Relaxed structures: R-3c TeO3(10-11) on Fd-3m Si(111)

4 cells of TeO3(10-11) on 7 of Si(111), with [1-10-1] along [2-31]; the film is strained by +4.0% and −3.7% in the plane and +0.2% along its normal. The learned potential PET-MAD placed the film on the substrate, for up to three pairs of terminations. DFT then relaxed up to 6 Å on each side of the interface, with the rest of the substrate held and the rest of the film rigid, and the same atoms of each slab alone.

The strained slab of R-3c TeO3(10-11) alone (108 O and 36 Te atoms), relaxed in r2SCAN+rVV10:
144
Lattice="-1.9202 9.9774 0 -7.6806 -6.6516 0 0 0 33.6" pbc="T T F"
O -2.51 8.142 7.247
O -6.323 4.875 7.272
O -5.296 1.362 7.825
O -1.464 4.683 7.831
O -8.731 -0.759 8.444
O -4.882 2.586 8.404
Te -5.466 -0.54 8.641
Te -1.636 2.785 8.637
Te -6.327 3.974 8.799
Te -2.496 7.285 8.798
O -5.994 -2.417 9.151
O -2.156 0.905 9.154
O -7.421 2.454 9.179
O -3.597 5.773 9.184
O -5.911 -5.057 9.629
O -2.07 -1.732 9.626
O -6.848 -0.06 9.854
O -3.012 3.259 9.861
O -8.154 -3.748 10.125
O -4.312 -0.428 10.136
O -5.391 4.442 10.388
O -1.548 7.779 10.373
Te -6.328 -3.512 10.664
Te -2.486 -0.188 10.667
Te -7.385 1.449 10.833
Te -3.546 4.77 10.839
O -4.529 -3.152 11.218
O -0.688 0.175 11.218
O -5.547 1.834 11.227
O -1.709 5.162 11.229
O -6.832 -1.994 11.761
O -2.991 1.329 11.765
O -7.769 3.023 11.801
O -3.93 6.347 11.802
O -6.735 -4.548 12.259
O -2.892 -1.224 12.261
O -7.693 0.423 12.392
O -3.851 3.747 12.398
Te -7.321 -6.29 12.806
Te -3.481 -2.965 12.806
Te -8.274 -1.355 12.809
Te -4.434 1.969 12.81
O -5.024 0.206 13.252
O -1.182 3.533 13.253
O -5.974 5.226 13.266
O -2.133 8.553 13.266
O -5.011 -2.383 13.805
O -1.171 0.942 13.805
O -5.971 2.605 13.805
O -2.131 5.931 13.805
O -7.206 -1.118 14.389
O -3.365 2.208 14.389
O -8.166 3.871 14.389
O -4.325 7.197 14.389
Te -5.331 -0.818 14.831
Te -1.491 2.508 14.831
Te -6.292 4.171 14.831
Te -2.451 7.497 14.831
O -7.298 -3.851 15.272
O -3.457 -0.526 15.272
O -8.258 1.137 15.272
O -4.417 4.463 15.272
O -5.654 0.747 15.857
O -1.814 4.073 15.857
O -6.614 5.736 15.857
O -2.774 9.062 15.857
O -5.635 -1.875 16.395
O -1.794 1.451 16.395
O -6.595 3.114 16.395
O -2.754 6.44 16.395
Te -6.223 -3.669 16.847
Te -2.383 -0.343 16.847
Te -7.184 1.32 16.847
Te -3.343 4.645 16.847
O -6.817 -5.463 17.296
O -2.977 -2.137 17.296
O -7.777 -0.474 17.296
O -3.937 2.851 17.296
O -7.753 -3.097 17.836
O -3.913 0.229 17.836
O -8.713 1.892 17.836
O -4.873 5.218 17.836
O -5.147 -3.494 18.42
O -1.307 -0.168 18.42
O -6.107 1.495 18.42
O -2.267 4.82 18.42
Te -8.074 -1.531 18.862
Te -4.233 1.795 18.862
Te -9.034 3.458 18.862
Te -5.194 6.783 18.862
O -6.2 -1.239 19.303
O -2.359 2.087 19.303
O -7.16 3.749 19.303
O -3.319 7.075 19.303
O -7.436 -4.955 19.888
O -3.596 -1.629 19.888
O -8.396 0.034 19.888
O -4.556 3.359 19.888
O -8.38 -2.547 20.48
O -4.539 0.779 20.48
O -9.357 2.417 20.467
O -5.517 5.742 20.467
Te -5.135 -0.996 20.878
Te -1.295 2.33 20.878
Te -6.089 3.946 20.877
Te -2.248 7.272 20.877
O -5.724 -2.79 21.317
O -1.884 0.535 21.317
O -6.69 2.18 21.402
O -2.849 5.505 21.402
O -7.578 4.563 21.928
O -3.737 7.889 21.928
O -6.605 -0.396 21.954
O -2.764 2.93 21.954
O -7.89 -4.192 22.523
O -4.05 -0.866 22.523
O -8.901 0.781 22.518
O -5.061 4.107 22.518
Te -6.041 -3.82 22.874
Te -2.201 -0.494 22.874
Te -7.081 1.163 22.99
Te -3.241 4.488 22.99
O -4.179 -3.499 23.344
O -0.339 -0.173 23.344
O -5.219 1.408 23.493
O -1.379 4.734 23.493
O -6.459 -2.275 23.921
O -2.619 1.051 23.921
O -7.445 2.703 24.081
O -3.605 6.029 24.081
O -6.067 -4.811 24.566
O -2.227 -1.485 24.566
O -7.383 0.087 24.58
O -3.543 3.413 24.58
Te -8.987 3.573 24.932
Te -5.146 6.898 24.932
Te -7.935 -1.757 25.015
Te -4.094 1.569 25.015
O -4.644 -1.739 25.698
O -0.804 1.587 25.698
O -8.132 -3.751 25.895
O -4.292 -0.425 25.895
O -9.08 2.517 26.375
O -5.24 5.843 26.375
